Relaxed structures: Fm-3m KCl(100) on I-42d AgAlTe2(110)

8 cells of KCl(100) on 3 of AgAlTe2(110), with [01-1] along [1-10]; the film is strained by +2.2% and +1.6% in the plane and −0.2% along its normal. The learned potential PET-MAD placed the film on the substrate, for up to three pairs of terminations. DFT then relaxed up to 6 Å on each side of the interface, with the rest of the substrate held and the rest of the film rigid, and the same atoms of each slab alone.

The interface (27 Ag, 27 Al, 48 Cl, 48 K and 54 Te atoms), relaxed in r2SCAN+rVV10:
204
Lattice="5.355 7.1874 0 -17.1475 7.1874 0 0 0 51.2" pbc="T T F"
Te 0.201 2.845 6.812
Te -9.445 10.032 6.812
Te -1.945 10.032 6.812
Te -12.382 6.29 7.459
Te -4.881 6.29 7.459
Te 2.62 6.29 7.459
Ag -0.341 0.499 8.08
Al -5.358 3.804 8.074
Al 2.142 3.804 8.074
Ag -9.988 7.686 8.08
Ag -2.487 7.686 8.08
Al -7.504 10.992 8.074
Ag -8.157 3.458 9.361
Ag -0.656 3.458 9.361
Ag -10.303 10.646 9.361
Te -3.524 2.705 9.549
Te -13.17 9.892 9.549
Te -5.669 9.892 9.549
Al -13.413 7.269 9.637
Al -5.912 7.269 9.637
Al 1.588 7.269 9.637
Te -8.35 6.293 9.785
Te -0.849 6.293 9.785
Te -10.496 13.481 9.785
Te -12.137 6.362 11.773
Te -4.636 6.362 11.773
Te 2.865 6.362 11.773
Al 0 0 11.864
Ag -4.823 3.594 11.864
Ag 2.677 3.594 11.864
Al -9.647 7.187 11.864
Al -2.146 7.187 11.864
Ag -6.969 10.781 11.864
Te 0.079 2.622 11.954
Te -9.568 9.81 11.954
Te -2.067 9.81 11.954
Te -8.495 6.216 14.014
Te -0.994 6.216 14.014
Te -10.641 13.403 14.014
Al -8.574 3.594 14.104
Al -1.073 3.594 14.104
Ag -13.397 7.187 14.104
Ag -5.896 7.187 14.104
Ag 1.605 7.187 14.104
Al -10.72 10.781 14.104
Te -3.563 2.768 14.195
Te -13.21 9.956 14.195
Te -5.709 9.956 14.195
Ag 0 0 16.345
Te 0.187 2.768 16.254
Al -4.823 3.594 16.345
Al 2.677 3.594 16.345
Ag -9.647 7.187 16.345
Ag -2.146 7.187 16.345
Te -9.459 9.956 16.254
Te -1.959 9.956 16.254
Al -6.969 10.781 16.345
Te -12.246 6.216 16.436
Te -4.745 6.216 16.436
Te 2.756 6.216 16.436
Te -3.672 2.622 18.495
Te -13.319 9.81 18.495
Te -5.818 9.81 18.495
Ag -8.574 3.594 18.586
Ag -1.073 3.594 18.586
Al -13.397 7.187 18.586
Al -5.896 7.187 18.586
Al 1.605 7.187 18.586
Ag -10.72 10.781 18.586
Te -8.387 6.362 18.677
Te -0.886 6.362 18.677
Te -10.532 13.549 18.677
Te -12.103 6.346 20.732
Te 2.893 6.344 20.721
Ag -4.869 3.578 20.813
Te -4.643 6.354 20.758
Al -17.118 7.185 20.832
Al -9.615 7.206 20.834
Al -2.157 7.201 20.793
Ag -14.482 10.747 20.845
Te 0.048 2.626 20.926
Te -9.585 9.831 20.934
Te -2.123 9.814 20.94
Ag -6.947 10.749 20.89
Te -8.432 6.175 22.95
Te -0.944 6.219 22.895
Te -10.558 13.443 22.954
Te -3.621 2.641 23.131
Al -1.17 3.603 23.051
Al -3.356 10.743 23.088
Al -10.733 10.817 23.103
Ag 1.794 6.906 23.199
Ag -13.191 7.064 23.165
Te -5.78 9.761 23.216
Te -13.225 9.922 23.191
Ag -5.675 6.873 23.345
Al -5.183 4.143 24.55
Al 2.322 4.17 24.624
Ag -2.585 7.51 24.647
Ag -0.502 0.282 24.673
Ag -10.213 7.257 24.733
Te 0.078 2.973 25.263
Te -9.591 9.919 25.259
Te -2.039 10.152 25.29
Al -7.09 10.803 25.278
Te -12.485 6.144 25.621
Te -4.66 6.238 25.825
Te 2.61 6.403 25.754
Cl -6.317 9.932 27.174
K -8.892 3.858 28.612
K -10.251 10.183 28.719
K 0.775 2.08 28.824
K -2.719 4.745 28.775
K -6.359 7.182 28.781
K -0.063 8.258 28.77
Cl -2.311 1.633 28.867
Cl -5.851 4.16 28.927
Cl 0.377 5.186 28.943
K -12.752 6.867 28.901
Cl -9.527 7.036 28.852
Cl -3.247 7.921 28.877
Cl -13.276 9.834 28.87
Cl -10.445 13.301 28.91
K 3.53 5.72 28.986
Cl -9.133 3.868 31.838
K -2.321 1.642 31.937
Cl -2.793 4.773 31.942
Cl -12.669 6.52 31.941
K -9.524 7.004 31.916
Cl -6.401 7.5 31.894
K -3.217 7.9 31.921
Cl -0.096 8.345 31.946
Cl -9.966 10.156 31.863
Cl 0.849 2.056 31.955
K -5.916 4.278 31.952
K 0.356 5.207 31.964
Cl 3.529 5.668 32.017
K -13.182 9.733 31.956
K -6.856 10.592 32.029
K -10.494 13.313 31.957
Cl -2.306 1.618 35.05
K 0.841 2.068 35.05
K -9.071 3.864 35.05
Cl -5.924 4.314 35.05
K -2.776 4.763 35.05
Cl 0.371 5.212 35.05
K 3.519 5.661 35.05
K -12.689 6.56 35.05
Cl -9.541 7.009 35.05
K -6.394 7.458 35.05
Cl -3.246 7.907 35.05
K -0.099 8.357 35.05
Cl -13.159 9.704 35.05
K -10.011 10.153 35.05
Cl -6.864 10.603 35.05
Cl -10.481 13.298 35.05
K -2.306 1.618 38.163
Cl 0.841 2.068 38.163
Cl -9.071 3.864 38.163
K -5.924 4.314 38.163
Cl -2.776 4.763 38.163
K 0.371 5.212 38.163
Cl 3.519 5.661 38.163
Cl -12.689 6.56 38.163
K -9.541 7.009 38.163
Cl -6.394 7.458 38.163
K -3.246 7.907 38.163
Cl -0.099 8.357 38.163
K -13.159 9.704 38.163
Cl -10.011 10.153 38.163
K -6.864 10.603 38.163
K -10.481 13.298 38.163
Cl -2.312 1.617 41.277
K 0.853 2.076 41.279
K -9.059 3.873 41.279
Cl -5.929 4.313 41.277
K -2.765 4.772 41.279
Cl 0.366 5.211 41.277
K 3.53 5.67 41.279
K -12.677 6.569 41.279
Cl -9.547 7.008 41.277
K -6.382 7.467 41.279
Cl -3.252 7.906 41.277
K -0.087 8.365 41.279
Cl -13.164 9.703 41.277
K -9.999 10.162 41.279
Cl -6.869 10.601 41.277
Cl -10.487 13.297 41.277
K -2.305 1.62 44.368
Cl 0.842 2.067 44.387
Cl -9.071 3.864 44.387
K -5.922 4.315 44.368
Cl -2.776 4.762 44.387
K 0.373 5.213 44.368
Cl 3.519 5.66 44.387
Cl -12.688 6.559 44.387
K -9.54 7.01 44.368
Cl -6.393 7.457 44.387
K -3.245 7.909 44.368
Cl -0.098 8.356 44.387
K -13.157 9.706 44.368
Cl -10.011 10.153 44.387
K -6.862 10.604 44.368
K -10.48 13.299 44.368

The strained slab of Fm-3m KCl(100) alone (48 Cl and 48 K atoms), relaxed in r2SCAN+rVV10:
96
Lattice="5.355 7.1874 0 -17.1475 7.1874 0 0 0 28.8" pbc="T T F"
Cl -2.306 1.635 6.627
Cl -5.922 4.328 6.629
Cl 0.374 5.226 6.627
Cl -9.534 7.025 6.629
Cl -3.25 7.926 6.629
Cl -13.153 9.715 6.628
Cl -6.861 10.614 6.621
Cl -10.475 13.311 6.629
K 0.846 2.081 6.652
K -9.066 3.883 6.653
K -2.771 4.778 6.651
K 3.526 5.674 6.651
K -12.683 6.568 6.651
K -6.389 7.464 6.661
K -0.096 8.368 6.651
K -9.998 10.172 6.656
K -2.301 1.622 9.725
Cl 0.842 2.073 9.731
Cl -9.071 3.871 9.73
K -5.918 4.317 9.726
Cl -2.776 4.77 9.73
K 0.376 5.215 9.726
Cl 3.519 5.666 9.731
Cl -12.687 6.561 9.728
K -9.54 7.015 9.73
Cl -6.393 7.464 9.733
K -3.241 7.913 9.726
Cl -0.099 8.363 9.73
K -13.154 9.706 9.725
Cl -10.005 10.159 9.73
K -6.859 10.608 9.715
K -10.477 13.302 9.727
Cl -2.304 1.619 12.842
K 0.843 2.068 12.842
K -9.069 3.865 12.842
Cl -5.922 4.314 12.842
K -2.774 4.763 12.842
Cl 0.373 5.213 12.842
K 3.521 5.662 12.842
K -12.687 6.56 12.842
Cl -9.539 7.01 12.842
K -6.392 7.459 12.842
Cl -3.244 7.908 12.842
K -0.097 8.357 12.842
Cl -13.157 9.705 12.842
K -10.009 10.154 12.842
Cl -6.862 10.603 12.842
Cl -10.479 13.298 12.842
K -2.304 1.619 15.955
Cl 0.843 2.068 15.955
Cl -9.069 3.865 15.955
K -5.922 4.314 15.955
Cl -2.774 4.763 15.955
K 0.373 5.213 15.955
Cl 3.521 5.662 15.955
Cl -12.687 6.56 15.955
K -9.539 7.01 15.955
Cl -6.392 7.459 15.955
K -3.244 7.908 15.955
Cl -0.097 8.357 15.955
K -13.157 9.705 15.955
Cl -10.009 10.154 15.955
K -6.862 10.603 15.955
K -10.479 13.298 15.955
Cl -2.31 1.618 19.069
K 0.855 2.077 19.071
K -9.058 3.874 19.071
Cl -5.927 4.313 19.069
K -2.763 4.772 19.071
Cl 0.368 5.212 19.069
K 3.532 5.671 19.071
K -12.675 6.569 19.071
Cl -9.545 7.008 19.069
K -6.38 7.468 19.071
Cl -3.25 7.907 19.069
K -0.085 8.366 19.071
Cl -13.162 9.704 19.069
K -9.998 10.163 19.071
Cl -6.867 10.602 19.069
Cl -10.485 13.297 19.069
K -2.303 1.621 22.16
Cl 0.844 2.067 22.179
Cl -9.069 3.864 22.179
K -5.92 4.316 22.16
Cl -2.774 4.763 22.179
K 0.375 5.214 22.16
Cl 3.521 5.661 22.179
Cl -12.686 6.56 22.179
K -9.538 7.011 22.16
Cl -6.391 7.458 22.179
K -3.243 7.909 22.16
Cl -0.096 8.356 22.179
K -13.155 9.706 22.16
Cl -10.009 10.153 22.179
K -6.86 10.605 22.16
K -10.478 13.3 22.16
